Relaxed structures: F-43m ScPtSb(100) on Fm-3m KCl(100)

2 cells of ScPtSb(100) on 2 of KCl(100), with [001] along [001]; the film is strained by −1.6% and −1.6% in the plane and +1.8% along its normal. The learned potential PET-MAD placed the film on the substrate, for up to three pairs of terminations. DFT then relaxed up to 6 Å on each side of the interface, with the rest of the substrate held and the rest of the film rigid, and the same atoms of each slab alone.

The interface (12 Cl, 12 K, 14 Pt, 14 Sb and 14 Sc atoms), relaxed in r2SCAN+rVV10:
66
Lattice="4.4126 4.4126 0 -4.4126 4.4126 0 0 0 53.76" pbc="T T F"
Cl -0.002 0.002 7.17
K -2.207 2.208 7.195
K 2.205 2.208 7.195
Cl -0.002 4.414 7.17
Cl -2.204 2.209 10.288
Cl 2.209 2.209 10.288
K -4.405 4.418 10.288
K 0.007 4.418 10.288
Cl 0 0 13.412
K -2.206 2.206 13.412
K 2.206 2.206 13.412
Cl 0 4.413 13.412
K 0 0 16.532
Cl -2.206 2.206 16.532
Cl 2.206 2.206 16.532
K 0 4.413 16.532
Cl 0.001 0.023 19.619
Cl 0 4.41 19.621
K -2.19 6.631 19.662
K 2.19 6.63 19.666
K 0.001 0.146 22.673
K 0 4.362 22.68
Cl -2.23 2.253 22.9
Cl 2.229 2.254 22.888
Pt -0.008 6.679 24.986
Sb -0.006 0.201 26.142
Sb -0.007 4.334 26.144
Sc -2.147 2.268 26.156
Sc 2.133 2.268 26.158
Pt -2.213 4.475 27.793
Pt 2.2 4.475 27.793
Sc -0.007 0.057 29.362
Sb -2.212 2.268 29.374
Sb 2.198 2.268 29.375
Sc -0.007 4.48 29.362
Pt -0.008 2.268 30.969
Pt -0.008 6.681 30.969
Sb -0.005 0.062 32.581
Sc -2.212 2.269 32.583
Sc 2.201 2.269 32.583
Sb -0.005 4.474 32.581
Pt -2.214 4.475 34.194
Pt 2.199 4.475 34.194
Sc -0.006 0.062 35.807
Sb -2.211 2.268 35.806
Sb 2.201 2.268 35.806
Sc -0.006 4.475 35.807
Pt -0.008 2.268 37.419
Pt -0.008 6.681 37.419
Sb -0.005 0.062 39.03
Sc -2.212 2.269 39.032
Sc 2.201 2.269 39.032
Sb -0.005 4.474 39.03
Pt -2.214 4.475 40.643
Pt 2.199 4.475 40.643
Sb -2.208 2.272 42.234
Sb 2.204 2.266 42.234
Sc -0.009 0.064 42.255
Sc 0 4.478 42.254
Pt -0.006 2.272 43.84
Pt -0.006 6.683 43.84
Sc -2.208 2.26 45.386
Sc 2.205 2.283 45.385
Sb 0.18 4.478 45.567
Sb 4.232 4.48 45.57
Pt -2.209 4.479 46.638

The strained slab of F-43m ScPtSb(100) alone (14 Pt, 14 Sb and 14 Sc atoms), relaxed in r2SCAN+rVV10:
42
Lattice="4.4126 4.4126 0 -4.4126 4.4126 0 0 0 35.84" pbc="T T F"
Pt -0.011 6.689 7.093
Sb -0.011 0.232 8.168
Sb -0.011 4.321 8.168
Sc -2.178 2.276 8.337
Sc 2.156 2.277 8.338
Pt -2.218 4.483 9.914
Pt 2.195 4.483 9.914
Sc -0.012 0.065 11.46
Sb -2.217 2.276 11.495
Sb 2.193 2.276 11.495
Sc -0.012 4.488 11.46
Pt -0.013 2.276 13.083
Pt -0.013 6.689 13.083
Sb -0.01 0.07 14.695
Sc -2.217 2.277 14.697
Sc 2.196 2.277 14.697
Sb -0.01 4.482 14.695
Pt -2.219 4.483 16.308
Pt 2.194 4.483 16.308
Sc -0.011 0.07 17.922
Sb -2.216 2.276 17.92
Sb 2.196 2.276 17.92
Sc -0.011 4.483 17.922
Pt -0.013 2.276 19.533
Pt -0.013 6.689 19.533
Sb -0.01 0.07 21.144
Sc -2.217 2.277 21.146
Sc 2.196 2.277 21.146
Sb -0.01 4.482 21.144
Pt -2.219 4.483 22.757
Pt 2.194 4.483 22.757
Sb -2.213 2.28 24.348
Sb 2.199 2.274 24.348
Sc -0.014 0.072 24.369
Sc -0.005 4.485 24.368
Pt -0.011 2.28 25.954
Pt -0.011 6.691 25.954
Sc -2.213 2.268 27.5
Sc 2.2 2.291 27.499
Sb 0.175 4.486 27.681
Sb 4.227 4.488 27.684
Pt -2.214 4.487 28.752
